Relaxed structures: P6322 CaTa4O11(10-12) on Cmcm BaZnOS(010)

1 cell of CaTa4O11(10-12) on 4 of BaZnOS(010), with [1-210] along [001]; the film is strained by −1.7% and −3.6% in the plane and +2.6% along its normal. The learned potential PET-MAD placed the film on the substrate, for up to three pairs of terminations. DFT then relaxed up to 6 Å on each side of the interface, with the rest of the substrate held and the rest of the film rigid, and the same atoms of each slab alone.

The interface (24 Ba, 10 Ca, 134 O, 24 S, 40 Ta and 24 Zn atoms), relaxed in r2SCAN+rVV10:
256
Lattice="0 6.0943 0 -15.7278 0 0 0 0 53.76" pbc="T T F"
S -13.763 1.525 7.396
S -9.831 1.525 7.396
S -5.899 1.525 7.396
S -1.967 1.525 7.396
Zn -11.798 1.521 8.564
Zn -7.866 1.521 8.564
Zn -3.934 1.521 8.564
Zn -0.002 1.521 8.564
Ba -13.76 4.568 8.564
Ba -9.828 4.568 8.564
Ba -5.896 4.568 8.564
Ba -1.965 4.568 8.564
O -11.799 6.058 9.847
O -7.867 6.058 9.847
O -3.935 6.058 9.847
O -0.003 6.058 9.847
O -11.8 3.073 9.858
O -7.868 3.073 9.858
O -3.936 3.073 9.858
O -0.004 3.073 9.858
Zn -11.796 4.57 11.146
Zn -7.864 4.57 11.146
Zn -3.932 4.57 11.146
Zn 0 4.57 11.146
Ba -13.758 1.526 11.202
Ba -9.826 1.526 11.202
Ba -5.894 1.526 11.202
Ba -1.962 1.526 11.202
S -13.762 4.571 12.342
S -9.83 4.571 12.342
S -5.898 4.571 12.342
S -1.966 4.571 12.342
S -11.796 1.524 13.794
S -7.864 1.524 13.794
S -3.932 1.524 13.794
S 0 1.524 13.794
Ba -11.796 4.571 14.906
Ba -7.864 4.571 14.906
Ba -3.932 4.571 14.906
Ba 0 4.571 14.906
Zn -13.762 1.524 15.013
Zn -9.83 1.524 15.013
Zn -5.898 1.524 15.013
Zn -1.966 1.524 15.013
O -13.762 0 16.277
O -9.83 0 16.277
O -5.898 0 16.277
O -1.966 0 16.277
O -13.762 3.047 16.277
O -9.83 3.047 16.277
O -5.898 3.047 16.277
O -1.966 3.047 16.277
Zn -13.762 4.571 17.541
Zn -9.83 4.571 17.541
Zn -5.898 4.571 17.541
Zn -1.966 4.571 17.541
Ba -11.796 1.524 17.649
Ba -7.864 1.524 17.649
Ba -3.932 1.524 17.649
Ba 0 1.524 17.649
S -11.796 4.571 18.76
S -7.864 4.571 18.76
S -3.932 4.571 18.76
S 0 4.571 18.76
S -9.807 1.482 20.136
S -1.998 1.585 20.176
S -13.774 1.546 20.254
S -5.906 1.495 20.316
Ba -9.803 4.504 21.197
Ba -1.988 4.655 21.245
Ba -13.756 4.619 21.323
Zn -11.732 1.467 21.413
Zn -0.062 1.621 21.432
Ba -5.912 4.528 21.431
Zn -7.919 1.435 21.498
Zn -3.908 1.571 21.514
O -11.579 6.021 22.607
O -0.135 0.16 22.708
O -11.847 2.952 22.668
O -3.78 3.134 22.7
O -0.054 3.138 22.717
O -7.981 5.993 22.739
O -3.923 0.122 22.841
O -8.001 2.894 22.779
Zn -11.547 4.484 23.796
Zn -8.144 4.449 23.942
Zn -0.201 4.715 23.867
Zn -3.733 4.622 23.966
Ba -13.786 1.767 24.123
Ba -9.81 1.334 24.278
Ba -5.89 1.399 24.31
Ba -1.961 1.692 24.253
S -13.679 4.877 24.603
S -5.973 4.442 24.74
S -9.948 4.269 25.306
S -1.922 4.779 25.332
O -4.208 2.638 26.241
O -14.767 2.756 26.364
O -8.845 0.506 26.736
O -6.827 2.136 26.882
Ta -14.328 4.593 26.889
O -14.893 0.303 26.99
O -11.899 1.715 27.077
O -1.55 2.003 27.109
Ta -6.09 3.841 27.105
O -5.806 5.876 27.281
Ca -10.779 5.789 27.66
Ta -3.147 2.82 27.753
O -12.776 4.423 27.825
Ta -7.522 0.564 28.004
Ta -15.524 1.836 28.013
O -7.652 4.423 28.042
O -15.601 4.094 28.206
O -2.499 4.45 28.432
O -4.927 3.573 28.531
Ta -12.063 2.556 28.696
O -10.498 3.709 28.736
O -13.94 2.104 29.077
O -8.232 2.108 29.076
O -0.548 0.343 29.196
O -3.23 1.607 29.223
Ca -4.393 5.734 29.164
O -9.01 5.828 29.317
O -11.251 1.045 29.537
Ta -8.792 3.793 29.659
O -6.459 0.325 29.825
O -0.675 2.642 29.76
Ta -0.986 4.645 29.756
O -2.396 5.723 30.664
Ta -1.981 1.575 30.83
O -12.273 3.236 30.835
Ta -9.858 0.686 30.882
O -7.483 4.134 31.03
O -9.601 2.678 31.166
O -2.368 3.43 31.265
O -15.543 4.73 31.278
O -10.235 4.983 31.342
O -4.797 5.086 31.318
Ca -14.332 2.658 31.605
Ta -6.606 5.787 31.631
O -8.27 0.636 31.963
O -0.533 1.186 32.021
O -3.22 1.124 32.327
O -11.065 1.156 32.346
Ta -11.081 3.499 32.335
Ta -3.206 4.884 32.335
O -5.885 1.219 32.628
O -13.936 0.654 32.868
Ca -7.714 2.673 33.028
Ta -15.576 5.734 33.027
O -12.532 2.674 33.443
O -4.017 3.419 33.361
O -6.571 4.757 33.384
O -11.919 4.965 33.37
O -1.635 5.116 33.433
O -14.649 4.117 33.631
Ta -12.259 0.714 33.856
Ta -4.404 1.581 33.861
O -9.847 3.261 33.861
O -4.025 5.718 34.005
O -5.809 2.67 34.804
O -15.697 0.219 34.961
Ta -13.296 3.764 34.973
Ta -5.43 4.632 34.961
O -10.914 1.081 35.195
O -3.234 1.698 35.432
O -8.199 2.049 35.395
O -13.02 5.724 35.389
O -5.774 0.385 35.465
O -13.661 1.93 35.461
Ta -9.977 2.703 35.783
Ca -2.118 5.711 35.793
O -11.638 3.677 35.978
O -3.944 4.234 36.168
Ta -14.491 0.452 36.482
Ta -6.616 1.836 36.482
O -14.476 4.203 36.493
O -6.631 4.171 36.473
O -9.295 4.266 36.775
O -1.619 3.702 37.014
Ta -3.258 2.687 37.174
Ca -11.124 5.72 37.175
O -7.428 0.372 37.507
O -9.981 1.71 37.531
O -15.33 1.918 37.516
O -5.046 2.069 37.58
O -0.215 5.721 37.589
O -2.332 1.07 37.777
O -13.258 0.214 38.007
Ta -15.67 3.761 38.002
Ta -7.815 4.628 38.007
O -7.436 2.671 38.152
O -9.219 5.717 38.951
Ta -0.978 0.717 39.12
Ta -8.841 1.585 39.107
O -3.38 3.266 39.107
O -14.325 4.128 39.342
O -0.703 2.677 39.536
O -11.61 5.096 39.541
O -9.184 3.432 39.612
O -6.645 4.745 39.578
O -1.344 4.977 39.607
Ca -5.529 2.664 39.939
Ta -13.387 5.75 39.93
O -15.049 0.629 40.125
O -7.354 1.186 40.314
O -10.042 1.124 40.62
O -2.159 1.156 40.639
Ta -2.174 3.499 40.628
Ta -10.027 4.884 40.628
O -12.706 1.219 40.921
O -5.029 0.654 41.161
Ca -14.627 2.719 41.311
Ta -6.689 5.775 41.45
O -13.333 4.724 41.583
O -3.632 2.649 41.695
O -10.963 3.451 41.651
O -3.037 4.942 41.728
O -5.636 4.161 41.76
O -8.472 5.038 41.758
Ta -3.4 0.675 42.145
Ta -11.289 1.585 42.125
O -0.944 3.198 42.147
O -10.825 5.741 42.263
Ta -4.397 3.692 43.165
Ta -12.158 4.596 43.151
O -6.771 0.208 43.32
O -1.917 0.932 43.38
O -12.536 2.68 43.36
O -9.839 1.792 43.48
O -4.573 1.81 43.715
O -12.4 0.396 43.799
O -4.269 5.538 43.835
O -13.989 4.633 44.021
Ca -8.9 5.803 44.006
O -14.886 2.021 44.084
O -6.244 3.634 44.099
Ta -1.117 2.442 44.287
O -2.728 3.547 44.25
O -10.773 4.289 44.445
Ta -13.287 1.602 45.046
Ta -5.306 0.653 45.178
Ta -9.915 2.54 45.203
Ca -2.248 5.647 45.191
O -0.575 4.197 45.541
O -8.694 1.312 45.743
Ta -14.53 4.596 45.718
O -1.172 1.485 45.789
Ta -6.828 3.649 45.789
O -8.666 4.025 45.774
O -11.52 1.901 45.889
O -13.951 0.239 46.23
O -3.872 0.592 46.184
O -6.056 2.051 46.349
O -6.091 5.258 46.27
O -13.685 3.104 46.376

The strained slab of P6322 CaTa4O11(10-12) alone (10 Ca, 110 O and 40 Ta atoms), relaxed in r2SCAN+rVV10:
160
Lattice="0 6.0943 0 -15.7278 0 0 0 0 33.6" pbc="T T F"
O -4.307 3.099 6.804
O -15.28 3.112 6.989
O -15.04 0.232 7.116
O -8.835 0.072 7.156
O -1.724 1.867 7.472
O -11.911 1.577 7.563
O -6.803 1.935 7.609
Ta -14.407 4.605 7.627
O -5.903 5.551 7.606
Ta -6.001 3.623 7.786
O -12.628 4.299 7.801
Ca -10.809 5.75 8.053
Ta -3.117 2.878 8.219
Ta -15.673 1.614 8.271
Ta -7.606 0.354 8.429
O -7.619 4.19 8.704
O -2.364 4.524 8.689
Ta -12.109 2.477 9.099
O -14.077 2.081 9.222
O -4.886 3.511 9.241
O -10.573 3.643 9.156
O -14.935 4.663 9.343
O -8.557 1.865 9.639
Ca -4.423 5.767 9.573
O -0.73 0.445 9.678
O -3.272 1.62 9.681
O -9.097 5.688 9.732
O -0.808 2.744 9.878
O -11.365 0.976 10.008
O -6.476 0.258 10.227
Ta -8.883 3.711 10.151
Ta -0.986 4.645 10.253
O -2.424 5.713 11.08
Ta -9.842 0.703 11.233
Ta -1.983 1.58 11.208
O -12.33 3.204 11.252
O -7.51 4.1 11.481
O -9.605 2.652 11.689
O -2.305 3.442 11.664
O -10.246 4.96 11.733
O -4.797 5.099 11.74
O -15.617 4.676 11.788
Ca -14.304 2.68 12.147
Ta -6.639 5.763 12.054
O -8.29 0.598 12.383
O -0.545 1.192 12.44
O -3.232 1.129 12.745
O -11.077 1.161 12.765
Ta -11.092 3.504 12.754
Ta -3.217 4.889 12.754
O -5.896 1.224 13.047
O -13.947 0.66 13.287
Ca -7.725 2.678 13.447
Ta -15.587 5.739 13.446
O -4.029 3.424 13.779
O -6.582 4.762 13.803
O -11.931 4.971 13.788
O -12.544 2.679 13.862
O -1.647 5.121 13.852
O -14.66 4.122 14.05
Ta -12.27 0.719 14.274
Ta -4.416 1.587 14.279
O -9.859 3.266 14.28
O -4.037 5.723 14.424
O -5.82 2.675 15.223
O -15.708 0.224 15.38
Ta -13.307 3.769 15.392
Ta -5.442 4.638 15.38
O -10.926 1.086 15.614
O -8.21 2.054 15.814
O -13.031 5.729 15.808
O -5.785 0.39 15.884
O -3.246 1.703 15.851
O -13.672 1.935 15.879
Ta -9.988 2.708 16.202
Ca -2.129 5.716 16.211
O -11.65 3.682 16.397
O -3.955 4.239 16.587
Ta -14.503 0.457 16.901
Ta -6.628 1.842 16.901
O -14.487 4.208 16.912
O -6.642 4.176 16.892
O -9.307 4.271 17.194
O -1.63 3.707 17.433
Ta -3.27 2.692 17.592
Ca -11.136 5.725 17.594
O -7.439 0.377 17.926
O -9.993 1.715 17.949
O -15.341 1.923 17.935
O -5.057 2.074 17.999
O -0.226 5.726 18.008
O -2.343 1.075 18.196
O -13.269 0.219 18.426
Ta -15.681 3.766 18.421
Ta -7.826 4.634 18.426
O -7.447 2.676 18.571
O -9.231 5.723 19.37
Ta -0.99 0.722 19.538
Ta -8.852 1.591 19.526
O -3.391 3.271 19.526
O -14.336 4.133 19.761
O -0.714 2.682 19.954
O -9.196 3.437 20.031
O -6.657 4.75 19.997
O -1.355 4.982 20.026
O -11.621 5.102 19.96
Ta -13.399 5.755 20.349
Ca -5.54 2.669 20.358
O -15.06 0.635 20.544
O -7.366 1.192 20.733
O -10.053 1.129 21.038
Ta -2.186 3.504 21.047
Ta -10.039 4.889 21.047
O -2.17 1.161 21.058
O -12.717 1.224 21.34
O -5.041 0.66 21.58
Ca -14.638 2.724 21.729
Ta -6.7 5.78 21.869
O -13.345 4.729 22.002
O -3.644 2.654 22.113
O -10.975 3.456 22.07
O -3.049 4.947 22.147
O -5.647 4.166 22.179
O -8.483 5.043 22.177
Ta -11.3 1.59 22.544
Ta -3.411 0.68 22.564
O -0.955 3.203 22.566
O -10.836 5.746 22.682
Ta -4.409 3.697 23.583
Ta -12.169 4.601 23.57
O -6.782 0.213 23.739
O -1.929 0.938 23.798
O -12.548 2.685 23.779
O -9.85 1.798 23.898
O -4.585 1.815 24.134
O -12.412 0.401 24.218
O -4.281 5.544 24.253
O -14.001 4.639 24.439
Ca -8.912 5.808 24.425
O -14.897 2.026 24.502
O -6.256 3.639 24.518
Ta -1.129 2.447 24.706
O -2.739 3.552 24.669
O -10.784 4.294 24.864
Ta -13.299 1.607 25.465
Ta -5.317 0.658 25.597
Ta -9.927 2.545 25.622
Ca -2.26 5.652 25.609
O -0.587 4.202 25.959
Ta -14.541 4.601 26.137
O -8.705 1.317 26.162
O -1.183 1.491 26.208
Ta -6.839 3.654 26.207
O -8.677 4.03 26.193
O -11.532 1.907 26.308
O -13.962 0.244 26.649
O -3.883 0.597 26.602
O -6.102 5.264 26.689
O -6.067 2.056 26.768
O -13.696 3.109 26.795
